Relaxed crystal structures

PtGaAlO5 (P63mc), relaxed in r2SCAN:
{"group": "P6_3mc", "cell": {"a": 3.057, "c": 21.4}, "sites": [["Pt", "2b", "1/3", "2/3", 0], ["Ga", "2b", "1/3", "2/3", 0.3084], ["Al", "2a", 0, 0, 0.1696], ["O", "2a", 0, 0, 0.0462], ["O", "2a", 0, 0, 0.2502], ["O", "2b", "1/3", "2/3", 0.455], ["O", "2b", "1/3", "2/3", 0.6486], ["O", "2b", "1/3", "2/3", 0.8435]]}

PtGaAlO5 (Pnnm), relaxed in r2SCAN:
{"group": "Pnnm", "cell": {"a": 7.72, "b": 8.39, "c": 6.093}, "sites": [["Pt", "4e", 0, 0, 0.2508], ["Al", "4g", 0.3677, 0.1174, 0.5], ["Ga", "4g", 0.242, 0.2346, 0], ["O", "4g", 0.4291, 0.356, 0.5], ["O", "4g", 0.4481, 0.3509, 0], ["O", "4g", 0.098, 0.4002, 0], ["O", "8h", 0.2335, 0.1158, 0.2536]]}

PtGaAlO5 (P-1), relaxed in r2SCAN:
{"group": "P-1", "cell": {"a": 7.555, "b": 8.251, "c": 5.883, "alpha": 91.47, "beta": 101.23, "gamma": 106.7}, "sites": [["Pt", "2i", 0.3171, 0.6998, 0.4559], ["Al", "2i", 0.3095, 0.6992, 0.9475], ["Al", "2i", 0.111, 0.3928, 0.6408], ["Pt", "2i", 0.1047, 0.9039, 0.1562], ["Ga", "2i", 0.2938, 0.0645, 0.7105], ["Ga", "2i", 0.3027, 0.3451, 0.1807], ["O", "2i", 0.0969, 0.1436, 0.1322], ["O", "2i", 0.1137, 0.6661, 0.1712], ["O", "2i", 0.2652, 0.4672, 0.9329], ["O", "2i", 0.286, 0.9198, 0.9447], ["O", "2i", 0.0967, 0.1643, 0.6522], ["O", "2i", 0.1128, 0.6278, 0.637], ["O", "2i", 0.2861, 0.4496, 0.4534], ["O", "2i", 0.3082, 0.9433, 0.4457], ["O", "2i", 0.5077, 0.263, 0.2309], ["O", "2i", 0.5106, 0.2485, 0.7728]]}

PtGaAlO5 (P2/m), relaxed in r2SCAN:
{"group": "P2/m", "cell": {"a": 11.06, "b": 3.044, "c": 10.346, "beta": 98.25}, "sites": [["Pt", "1a", 0, 0, 0], ["Pt", "1d", 0.5, 0, 0], ["Pt", "2n", 0.4128, 0.5, 0.6871], ["Al", "2n", 0.0899, 0.5, 0.3014], ["Al", "2m", 0.3252, 0, 0.392], ["Ga", "2m", 0.1421, 0, 0.6015], ["Ga", "2n", 0.2611, 0.5, 0.096], ["O", "2m", 0.0595, 0, 0.193], ["O", "2n", 0.36, 0.5, 0.4959], ["O", "2m", 0.1513, 0, 0.4225], ["O", "2n", 0.2599, 0.5, 0.2742], ["O", "2n", 0.0621, 0.5, 0.6399], ["O", "2m", 0.3335, 0, 0.0508], ["O", "2m", 0.2953, 0, 0.7014], ["O", "2n", 0.1146, 0.5, 0.9824], ["O", "2m", 0.5288, 0, 0.6786], ["O", "2n", 0.4415, 0.5, 0.8834]]}

PtGaAlO5 (C2/m), relaxed in r2SCAN:
{"group": "C2/m", "cell": {"a": 11.606, "b": 3.031, "c": 10.503, "beta": 90.17}, "sites": [["Pt", "4i", 0.2243, 0.5, 0.3754], ["Al", "4i", 0.3166, 0, 0.0987], ["Ga", "4i", 0.0577, 0, 0.1601], ["O", "4i", 0.2799, 0.5, 0.1965], ["O", "4i", 0.1626, 0, 0.0247], ["O", "4i", 0.9715, 0.5, 0.1429], ["O", "4i", 0.1197, 0, 0.3236], ["O", "4i", 0.3245, 0, 0.4377]]}

PtGaAlO5 (Cc), relaxed in r2SCAN:
{"group": "Cc", "cell": {"a": 9.813, "b": 5.001, "c": 6.94, "beta": 110.1}, "sites": [["Al", "4a", 0, -0.0047, 0], ["Pt", "4a", 0.1217, 0.4989, 0.2191], ["Ga", "4a", 0.8549, 0.5054, 0.2754], ["O", "4a", -0.0012, 0.1816, 0.2517], ["O", "4a", 0.1031, 0.6943, 0.464], ["O", "4a", 0.9245, 0.6544, 0.0582], ["O", "4a", 0.1826, 0.8473, 0.1416], ["O", "4a", 0.8221, 0.8487, 0.3596]]}

PtGaAlO5 (Cc), relaxed in r2SCAN:
{"group": "Cc", "cell": {"a": 9.774, "b": 5.083, "c": 6.867, "beta": 110.62}, "sites": [["Pt", "4a", 0, -0.001, 0], ["Al", "4a", 0.1288, 0.5097, 0.221], ["Ga", "4a", 0.8584, 0.5154, 0.2801], ["O", "4a", 0.0026, 0.2089, 0.2504], ["O", "4a", 0.0864, 0.6528, 0.453], ["O", "4a", 0.9223, 0.6502, 0.0568], ["O", "4a", 0.1895, 0.8264, 0.1566], ["O", "4a", 0.8029, 0.8468, 0.3429]]}

PtGaAlO5 (P-1), relaxed in r2SCAN:
{"group": "P-1", "cell": {"a": 5.509, "b": 5.086, "c": 6.87, "alpha": 90.02, "beta": 108.22, "gamma": 62.35}, "sites": [["Pt", "1a", 0, 0, 0], ["Pt", "1b", 0, 0, 0.5], ["Al", "2i", 0.2565, 0.3829, 0.2186], ["Ga", "2i", 0.717, 0.6553, 0.2786], ["O", "2i", 0.011, 0.2032, 0.2526], ["O", "2i", 0.1672, 0.5704, 0.4461], ["O", "2i", 0.8392, 0.7302, 0.0504], ["O", "2i", 0.3793, 0.6342, 0.1533], ["O", "2i", 0.6057, 0.0458, 0.3394]]}

PtGaAlO5 (P-1), relaxed in r2SCAN:
{"group": "P-1", "cell": {"a": 6.562, "b": 4.864, "c": 5.306, "alpha": 90.01, "beta": 99.98, "gamma": 68.4}, "sites": [["Pt", "1h", 0.5, 0.5, 0.5], ["Pt", "1d", 0.5, 0, 0], ["Al", "2i", 0.882, 0.8138, 0.4393], ["Ga", "2i", 0.1251, 0.6922, 0.044], ["O", "2i", 0.0043, 0.0553, 0.2615], ["O", "2i", 0.8171, 0.6911, 0.0922], ["O", "2i", 0.1809, 0.4954, 0.4183], ["O", "2i", 0.6056, 0.1029, 0.3527], ["O", "2i", 0.407, 0.6999, 0.1492]]}

PtGaAlO5 (P-1), relaxed in r2SCAN:
{"group": "P-1", "cell": {"a": 30.597, "b": 4.816, "c": 5.275, "alpha": 90, "beta": 88.9, "gamma": 85.46}, "sites": [["Pt", "1d", 0.5, 0, 0], ["Pt", "1h", 0.5, 0.5, 0.5], ["Pt", "2i", 0.4164, 0.0425, 0.353], ["Pt", "2i", 0.4164, 0.5414, 0.8527], ["Pt", "2i", 0.3333, 0.0812, 0.7044], ["Pt", "2i", 0.3339, 0.5862, 0.207], ["Al", "2i", 0.0232, 0.7387, 0.458], ["Al", "2i", 0.14, 0.1805, 0.0111], ["Al", "2i", 0.0936, 0.7031, 0.0962], ["Al", "2i", 0.2571, 0.6212, 0.5669], ["Al", "2i", 0.2106, 0.1402, 0.6475], ["Ga", "2i", 0.9747, 0.7637, 0.0227], ["Ga", "2i", 0.0914, 0.2043, 0.576], ["Ga", "2i", 0.1424, 0.6762, 0.5314], ["Ga", "2i", 0.208, 0.6502, 0.1291], ["Ga", "2i", 0.2581, 0.1207, 0.0851], ["O", "2i", -0.0006, 0.0559, 0.2604], ["O", "2i", 0.0369, 0.586, 0.118], ["O", "2i", 0.9656, 0.6068, 0.3894], ["O", "2i", 0.1164, 0.4973, 0.8144], ["O", "2i", 0.1175, 0.3854, 0.2935], ["O", "2i", 0.1535, 0.0274, 0.6718], ["O", "2i", 0.0799, 0.8547, 0.4359], ["O", "2i", 0.0824, 0.0484, 0.9432], ["O", "2i", 0.1509, 0.8351, 0.1646], ["O", "2i", 0.2317, 0.9383, 0.3639], ["O", "2i", 0.233, 0.8252, 0.843], ["O", "2i", 0.271, 0.4635, 0.2354], ["O", "2i", 0.197, 0.2984, 0.9876], ["O", "2i", 0.1997, 0.4855, 0.4959], ["O", "2i", 0.27, 0.2776, 0.7257], ["O", "2i", 0.5221, 0.3363, 0.1669], ["O", "2i", 0.5221, 0.1414, 0.6668], ["O", "2i", 0.4386, 0.3781, 0.5199], ["O", "2i", 0.395, 0.7014, 0.1881], ["O", "2i", 0.4386, 0.1834, 0.0197], ["O", "2i", 0.3945, 0.9032, 0.6875], ["O", "2i", 0.355, 0.4207, 0.8717], ["O", "2i", 0.3112, 0.7522, 0.5361], ["O", "2i", 0.3549, 0.2252, 0.3719], ["O", "2i", 0.3133, 0.9379, 0.0367]]}

PtGaAlO5 (P2/c), relaxed in r2SCAN:
{"group": "P2/n", "cell": {"a": 9.773, "b": 5.082, "c": 6.872, "beta": 110.71}, "sites": [["Pt", "4g", 0.7481, 0.745, -0.0002], ["Al", "4g", 0.8797, 0.2578, 0.2168], ["Ga", "4g", 0.6097, 0.2337, 0.7745], ["O", "2f", 0.75, 0.9577, 0.25], ["O", "2e", 0.75, 0.5396, 0.75], ["O", "4g", 0.83, 0.3942, 0.4432], ["O", "4g", 0.6655, 0.0907, 0.546], ["O", "4g", 0.939, 0.5754, 0.1554], ["O", "4g", 0.5525, 0.9036, 0.8412]]}

PtGaAlO5 (P2/c), relaxed in r2SCAN:
{"group": "P2/c", "cell": {"a": 9.77, "b": 5.087, "c": 6.875, "beta": 110.75}, "sites": [["Pt", "2a", 0, 0, 0], ["Pt", "2b", 0.5, 0.5, 0], ["Al", "4g", 0.1307, 0.5113, 0.2179], ["Ga", "4g", 0.6387, 0.0137, 0.2227], ["O", "2e", 0, 0.2125, 0.25], ["O", "2f", 0.5, 0.7053, 0.25], ["O", "4g", 0.0804, 0.6479, 0.4465], ["O", "4g", 0.5835, 0.1557, 0.4497], ["O", "4g", 0.1895, 0.8267, 0.1561], ["O", "4g", 0.6974, 0.3459, 0.1589]]}
